Crystal record: KLaSrF6 (P3)

KLaSrF6 was built from CsLaPbF6 (P3; itself a constructed crystal) by replacing Cs by K, then replacing Pb by Sr.

Method
We optimised the atoms and lattice with plane-wave PBEsol, keeping the symmetry. We then ran the hybrid RS-DDH on the result. For comparison we relaxed it with the hybrid HSE06.

Computing times, on virtual CPUs of a shared Intel Xeon server
Method | k-points | One run
PBEsol | 4×4×6 | 44 s on 1 CPU
r2SCAN | 4×4×6 | 24 s on 1 CPU
RS-DDH | 2×2×4 | 63 s on 1 CPU
HSE06 | 3×3×4 | 93 s on 1 CPU
One run is the wall time to compute the 9-atom cell from scratch, at fixed geometry with those k-points, plus any analysis of its bands, orbitals and charges, which differs between methods. One run of RS-DDH leaves out the run for its permittivity. Semilocal runs correct the energies, forces and stresses of HSE06 for a coarse k-mesh, and a single run's time leaves them out.

RS-DDH is a range-separated dielectric-dependent hybrid on PBE, with a quarter of exact exchange within the Thomas-Fermi range and a share 1/ε∞ beyond it. By the cell's electronic permittivity in r2SCAN, 1/ε∞ is 42.2%. The HSE06 k-mesh is coarse, which can put its gap about 0.05 eV off.

Properties
Band gap (eV): PBEsol gives 6.59, HSE06 gives 9.24, RS-DDH gives 11.83
Formation energy (eV/atom): PBEsol gives −3.803, HSE06 gives −3.942
Volume per atom (Å³): PBEsol gives 14.96, HSE06 gives 15.41
Bulk modulus (GPa): PBEsol gives 61, HSE06 gives 56

In PBEsol the gap is indirect; the valence edge is mainly F p; the conduction edge is mainly La f.

Stability
At 0 K, PBEsol finds a vibration that is very soft or unstable, though HSE06 finds no imaginary vibration at the zone centre. r2SCAN in a DFT program and the machine-learned potential PET-MAD-S 1.6 relax the crystal into a higher symmetry, or very nearly so.

Structure
The crystal is trigonal (P3). Its primitive cell in JSON:
{"lattice_angstrom": [[6.4352, 0.0, 0.0], [-3.2176, 5.5731, 0.0], [0.0, 0.0, 3.7554]], "species": ["F", "F", "F", "F", "F", "F", "K", "La", "Sr"], "fractional": [[0.3075, 0.9302, 0.4587], [0.6227, 0.6925, 0.4587], [0.0698, 0.3773, 0.4587], [0.9108, 0.5765, 0.9588], [0.6657, 0.0892, 0.9588], [0.4235, 0.3343, 0.9588], [0.0, 0.0, 0.989], [0.6667, 0.3333, 0.4595], [0.3333, 0.6667, 0.9569]]}